Relaxed crystal structures

Li3Sb (P63/mmc), relaxed in HSE06:
{"group": "P6_3/mmc", "cell": {"a": 4.659, "c": 8.286}, "sites": [["Li", "2b", 0, 0, 0.25], ["Li", "4f", "1/3", "2/3", 0.5881], ["Sb", "2c", "1/3", "2/3", 0.25]]}

Li2MgSbH (P4/mmm), relaxed in HSE06:
{"group": "P4/mmm", "cell": {"a": 4.2, "c": 4.344}, "sites": [["Sb", "1a", 0, 0, 0], ["H", "1d", 0.5, 0.5, 0.5], ["Mg", "1c", 0.5, 0.5, 0], ["Li", "2e", 0, 0.5, 0.5]]}

Li2CaSbH (P4/mmm), relaxed in HSE06:
{"group": "P4/mmm", "cell": {"a": 4.423, "c": 4.663}, "sites": [["Sb", "1a", 0, 0, 0], ["H", "1d", 0.5, 0.5, 0.5], ["Ca", "1c", 0.5, 0.5, 0], ["Li", "2e", 0, 0.5, 0.5]]}

K2BaSbH (P4/mmm), relaxed in HSE06:
{"group": "P4/mmm", "cell": {"a": 5.228, "c": 5.767}, "sites": [["Sb", "1a", 0, 0, 0], ["H", "1d", 0.5, 0.5, 0.5], ["Ba", "1c", 0.5, 0.5, 0], ["K", "2e", 0, 0.5, 0.5]]}

Li2BeSbH (P3m1), relaxed in HSE06:
{"group": "P3m1", "cell": {"a": 4.086, "c": 5.562}, "sites": [["Sb", "1a", 0, 0, 0], ["Be", "1b", "1/3", "2/3", 0.1681], ["H", "1b", "1/3", "2/3", 0.4315], ["Li", "1b", "1/3", "2/3", 0.7538], ["Li", "1a", 0, 0, 0.4692]]}

Li2BeSbH (R3m), relaxed in HSE06:
{"group": "R3m", "cell": {"a": 4.165, "c": 15.246}, "sites": [["Sb", "3a", 0, 0, 0], ["Be", "3a", 0, 0, 0.3808], ["H", "3a", 0, 0, 0.4741], ["Li", "3a", 0, 0, 0.5884], ["Li", "3a", 0, 0, 0.7973]]}

Na2BeSbH (R3m), relaxed in r2SCAN:
{"group": "R3m", "cell": {"a": 4.344, "c": 17.891}, "sites": [["Sb", "3a", 0, 0, 0], ["Be", "3a", 0, 0, 0.372], ["H", "3a", 0, 0, 0.454], ["Na", "3a", 0, 0, 0.5769], ["Na", "3a", 0, 0, 0.7838]]}

Li2MgSbH (R3m), relaxed in r2SCAN:
{"group": "R3m", "cell": {"a": 4.632, "c": 16.354}, "sites": [["Sb", "3a", 0, 0, 0], ["Mg", "3a", 0, 0, 0.3838], ["H", "3a", 0, 0, 0.4958], ["Li", "3a", 0, 0, 0.6048], ["Li", "3a", 0, 0, 0.8272]]}

Li2BeSbH (P3m1), relaxed in HSE06:
{"group": "P3m1", "cell": {"a": 4.05, "c": 5.712}, "sites": [["Sb", "1a", 0, 0, 0], ["Be", "1b", "1/3", "2/3", 0.1496], ["H", "1b", "1/3", "2/3", 0.4027], ["Li", "1b", "1/3", "2/3", 0.7218], ["Li", "1c", "2/3", "1/3", 0.312]]}

Li2BeSbH (R3m), relaxed in HSE06:
{"group": "R3m", "cell": {"a": 4.229, "c": 14.735}, "sites": [["Sb", "3a", 0, 0, 0], ["Be", "3a", 0, 0, 0.3889], ["H", "3a", 0, 0, 0.4856], ["Li", "3a", 0, 0, 0.606], ["Li", "3a", 0, 0, 0.1844]]}
